Relaxed point defects in HfVSi2 (Pbam)

Each is one defect in a periodic cell, named by the atoms that it adds and removes. Nearby atoms may have rearranged, and its site needn't be the most stable one. Unless it was free, the lattice is the bulk crystal's, which may come from another functional.

Cu in place of one Hf atom (CuHf23Si48V24, net moment 7.4 μB), relaxed in r2SCAN:
96
Lattice="9.1715 0 8.0649 0 -9.8831 -8.0649 18.343 -19.7662 -16.1297" pbc="T T T"
Si 18.015 -25.868 -20.159
Hf 24.505 -29.184 -18.134
V 22.202 -27.179 -18.141
Hf 19.927 -25.173 -18.101
Hf 16.775 -24.242 -18.125
Hf 24.455 -26.49 -16.152
Si 26.317 -28.617 -16.138
Si 21.744 -25.743 -16.128
Si 18.705 -23.564 -16.13
Hf 16.821 -21.546 -16.135
Si 14.112 -20.917 -16.134
V 22.942 -24.706 -14.175
V 18.338 -19.756 -14.173
V 26.804 -27.166 -14.134
V 19.071 -22.232 -14.119
Hf 15.323 -19.313 -14.144
Si 21.363 -22.917 -13.326
Si 16.768 -21.561 -13.325
Si 10.739 -17.964 -13.323
Si 15.33 -16.632 -13.337
Si 23.906 -23.734 -12.103
Si 23.275 -20.922 -12.104
Si 19.338 -20.707 -12.11
Si 17.343 -18.785 -12.106
Si 13.428 -18.601 -12.102
Si 8.809 -15.982 -12.112
Si 12.788 -15.799 -12.111
Si 21.364 -22.906 -10.878
Si 25.951 -21.567 -10.887
Si 19.919 -17.963 -10.884
Si 15.339 -16.618 -10.889
V 23.66 -22.237 -10.087
Hf 21.359 -20.231 -10.066
Hf 15.33 -19.298 -10.064
V 13.032 -17.285 -10.084
V 17.618 -17.297 -10.082
Hf 10.743 -15.294 -10.107
Hf 7.602 -14.355 -10.062
V 5.319 -12.358 -10.077
V 18.34 -19.759 -10.036
V 13.76 -14.831 -10.033
Si 17.148 -18.73 -8.073
Si 22.574 -18.626 -8.07
Hf 19.865 -17.987 -8.071
Hf 15.264 -16.595 -8.079
Si 17.979 -15.968 -8.067
Si 12.519 -15.84 -8.066
Si 14.949 -13.788 -8.073
Si 9.549 -13.701 -8.08
Hf 12.227 -13.047 -8.056
Hf 7.659 -11.659 -8.086
Si 4.951 -11.019 -8.065
Si 10.367 -10.906 -8.078
V 17.608 -17.302 -6.056
V 22.203 -17.294 -6.056
Hf 19.919 -15.29 -6.075
V 13.731 -14.819 -6.117
Hf 16.765 -14.357 -6.084
V 9.909 -12.365 -6.073
V 14.47 -12.369 -6.055
Hf 12.185 -10.329 -6.083
V 9.177 -9.88 -6.114
Hf 6.164 -9.418 -6.079
Si 12.162 -13.01 -5.251
Si 7.604 -11.672 -5.267
Si 1.564 -8.083 -5.258
Si 6.13 -6.731 -5.271
Si 14.732 -13.848 -4.034
Si 18.665 -13.656 -4.045
Si 14.057 -11.063 -4.038
Si 10.153 -10.861 -4.035
Si 8.192 -8.928 -4.041
Si 4.242 -8.709 -4.042
Si 3.663 -5.935 -4.006
Si 12.189 -13.027 -2.81
Si 16.771 -11.673 -2.824
Si 10.742 -8.096 -2.81
Si 6.153 -6.736 -2.83
V 19.068 -12.342 -2.031
Hf 12.181 -10.346 -1.989
V 9.174 -9.883 -1.964
V 8.434 -7.42 -2.033
V 4.591 -4.933 -1.954
V 0.734 -2.461 -2.009
Si 13.4 -8.737 0.001
Hf 10.694 -8.096 0.013
Si 8.835 -6.083 -0.02
Si 5.808 -3.915 0.006
Hf 3.077 -3.164 0
Si 1.193 -1.024 0.001
V 12.987 -7.377 1.998
Hf 7.689 -4.507 1.98
V 5.324 -2.478 2.011
Hf 3.008 -0.47 1.991
Cu 10.899 -5.416 2.687
Si 9.513 -3.761 4.04

Cu in place of one V atom (CuHf24Si48V23, net moment 5.2 μB), relaxed in r2SCAN:
96
Lattice="9.1715 0 8.0649 0 -9.8831 -8.0649 18.343 -19.7662 -16.1297" pbc="T T T"
V 17.607 -27.193 -22.174
Si 18.017 -25.858 -20.168
Hf 24.509 -29.183 -18.127
V 22.199 -27.18 -18.141
Hf 19.916 -25.171 -18.123
Hf 16.765 -24.239 -18.118
V 14.487 -22.245 -18.15
Si 26.322 -28.616 -16.126
Hf 24.449 -26.484 -16.124
Si 21.735 -25.737 -16.132
Si 18.703 -23.561 -16.133
Hf 16.824 -21.549 -16.128
Si 14.127 -20.911 -16.135
V 22.931 -24.708 -14.169
V 18.34 -19.772 -14.164
V 19.074 -22.233 -14.114
Hf 15.331 -19.304 -14.133
V 8.443 -17.309 -14.117
Si 21.367 -22.91 -13.319
Si 16.772 -21.566 -13.312
Si 10.743 -17.944 -13.314
Si 15.321 -16.624 -13.313
Si 23.906 -23.748 -12.092
Si 23.302 -20.926 -12.104
Si 19.332 -20.741 -12.086
Si 17.368 -18.8 -12.089
Si 13.419 -18.605 -12.098
Si 8.841 -15.988 -12.095
Si 12.772 -15.794 -12.096
Si 21.355 -22.913 -10.878
Si 25.959 -21.573 -10.899
Si 19.916 -17.972 -10.879
Si 15.325 -16.619 -10.875
Hf 21.356 -20.237 -10.051
Hf 15.33 -19.294 -10.051
V 13.026 -17.293 -10.08
V 17.615 -17.297 -10.082
Hf 7.597 -14.363 -10.059
V 5.305 -12.358 -10.08
V 9.901 -12.351 -10.052
V 18.348 -19.767 -10.015
Hf 10.739 -15.295 -10.049
V 13.75 -14.824 -10.02
Si 17.14 -18.723 -8.069
Si 22.57 -18.629 -8.061
Hf 19.864 -17.993 -8.07
Hf 15.276 -16.601 -8.062
Si 17.984 -15.968 -8.065
Si 12.562 -15.866 -8.067
Si 14.954 -13.787 -8.067
Hf 12.248 -13.049 -8.076
Hf 7.639 -11.653 -8.068
Si 4.94 -11.026 -8.07
Si 10.373 -10.912 -8.058
Si 9.522 -13.681 -8.05
V 22.195 -17.294 -6.05
Hf 19.922 -15.276 -6.073
V 13.757 -14.828 -6.114
Hf 16.767 -14.361 -6.067
V 14.479 -12.356 -6.059
Hf 12.168 -10.339 -6.06
V 9.167 -9.843 -6.109
Hf 6.153 -9.412 -6.085
Cu 9.931 -12.409 -6.038
Si 12.225 -13.057 -5.252
Si 7.601 -11.645 -5.256
Si 6.15 -6.738 -5.254
Si 1.568 -8.091 -5.249
Si 14.735 -13.846 -4.038
Si 18.685 -13.656 -4.022
Si 14.133 -11.036 -4.03
Si 10.178 -10.824 -4.027
Si 8.189 -8.909 -4.027
Si 4.243 -8.723 -4.036
Si 3.608 -5.936 -4.034
Si 12.162 -13.015 -2.84
Si 16.77 -11.682 -2.806
Si 10.738 -8.091 -2.806
Si 6.151 -6.741 -2.813
Hf 12.178 -10.352 -2.009
V 9.164 -9.882 -1.956
V 8.437 -7.418 -2.014
V 4.571 -4.939 -1.973
Si 13.39 -8.739 -0.002
Hf 10.687 -8.099 0.004
Si 8.807 -6.085 0.003
Si 5.768 -3.914 -0.009
Hf 3.061 -3.163 -0.011
Si 1.193 -1.032 -0.002
V 13.02 -7.406 2.012
Hf 10.732 -5.424 1.981
Hf 7.593 -4.499 1.983
V 5.331 -2.474 2.006
Hf 3.011 -0.471 1.995
Si 9.496 -3.753 4.048
V 9.894 -2.463 6.045

Cu in place of one Si atom (CuHf24Si47V24, net moment 7.7 μB), relaxed in r2SCAN:
96
Lattice="9.1715 0 8.0649 0 -9.8831 -8.0649 18.343 -19.7662 -16.1297" pbc="T T T"
V 17.616 -27.174 -22.167
Si 18.03 -25.755 -20.162
V 14.496 -22.244 -18.151
Hf 24.511 -29.194 -18.123
V 22.203 -27.176 -18.141
Hf 19.908 -25.172 -18.084
Hf 16.766 -24.256 -18.066
Si 26.329 -28.612 -16.125
Hf 24.449 -26.489 -16.131
Si 21.744 -25.733 -16.129
Si 18.697 -23.573 -16.114
Hf 16.825 -21.543 -16.122
Si 14.117 -20.913 -16.133
V 22.928 -24.706 -14.164
V 18.341 -19.76 -14.158
V 19.073 -22.229 -14.108
Hf 15.334 -19.298 -14.136
V 8.443 -17.31 -14.107
Si 21.364 -22.911 -13.317
Si 16.767 -21.561 -13.317
Si 10.747 -17.971 -13.316
Si 15.332 -16.615 -13.316
Si 23.995 -23.774 -12.097
Si 23.274 -20.926 -12.097
Si 19.328 -20.738 -12.097
Si 17.367 -18.779 -12.097
Si 13.415 -18.6 -12.097
Si 8.837 -15.989 -12.097
Si 12.787 -15.812 -12.097
Si 21.364 -22.911 -10.878
Si 25.975 -21.599 -10.869
Si 19.915 -17.959 -10.881
Si 15.332 -16.615 -10.878
Hf 21.36 -20.226 -10.066
Hf 15.334 -19.298 -10.058
V 13.034 -17.292 -10.072
V 17.616 -17.29 -10.092
Hf 10.75 -15.292 -10.057
Hf 7.592 -14.362 -10.054
V 5.305 -12.358 -10.081
V 18.341 -19.76 -10.036
V 13.756 -14.823 -10.031
Si 17.157 -18.729 -8.07
Si 22.575 -18.628 -8.068
Hf 19.87 -17.982 -8.067
Hf 15.277 -16.606 -8.063
Si 17.981 -15.982 -8.055
Si 12.573 -15.85 -8.066
Si 14.935 -13.792 -8.056
Si 9.526 -13.69 -8.081
Hf 12.229 -13.04 -8.067
Hf 7.653 -11.659 -8.072
Si 4.945 -11.03 -8.062
Si 10.368 -10.891 -8.082
V 22.205 -17.292 -6.058
Hf 19.921 -15.292 -6.072
V 13.752 -14.828 -6.091
Hf 16.764 -14.362 -6.076
V 9.915 -12.323 -6.106
Hf 12.185 -10.348 -6.072
V 9.178 -9.885 -6.105
Hf 6.168 -9.428 -6.071
V 14.476 -12.358 -6.049
Si 12.154 -13.032 -5.253
Si 7.632 -11.716 -5.261
Si 6.154 -6.74 -5.252
Si 1.572 -8.076 -5.249
Si 14.725 -13.842 -4.032
Si 18.672 -13.665 -4.032
Si 10.14 -10.972 -4.032
Si 14.09 -11.043 -4.032
Si 8.204 -8.933 -4.032
Si 4.258 -8.713 -4.032
Si 3.508 -5.923 -4.032
Si 12.154 -13.032 -2.812
Si 16.767 -11.678 -2.813
Si 10.747 -8.088 -2.813
Si 6.154 -6.74 -2.813
V 19.073 -12.346 -2.022
Hf 12.185 -10.348 -1.993
V 9.178 -9.885 -1.96
V 8.443 -7.427 -2.023
V 4.58 -4.945 -1.974
V 0.744 -2.44 -1.959
Si 13.403 -8.745 0.003
Hf 10.699 -8.099 0.002
Si 8.809 -6.099 -0.01
Si 5.763 -3.909 -0.009
Hf 3.058 -3.157 0.002
Si 1.197 -1.008 0.017
Hf 7.595 -4.489 1.936
V 13.031 -7.41 2.011
Hf 10.737 -5.406 1.954
V 5.325 -2.478 2.021
Hf 3.017 -0.46 2.001
Cu 9.411 -3.726 4.032
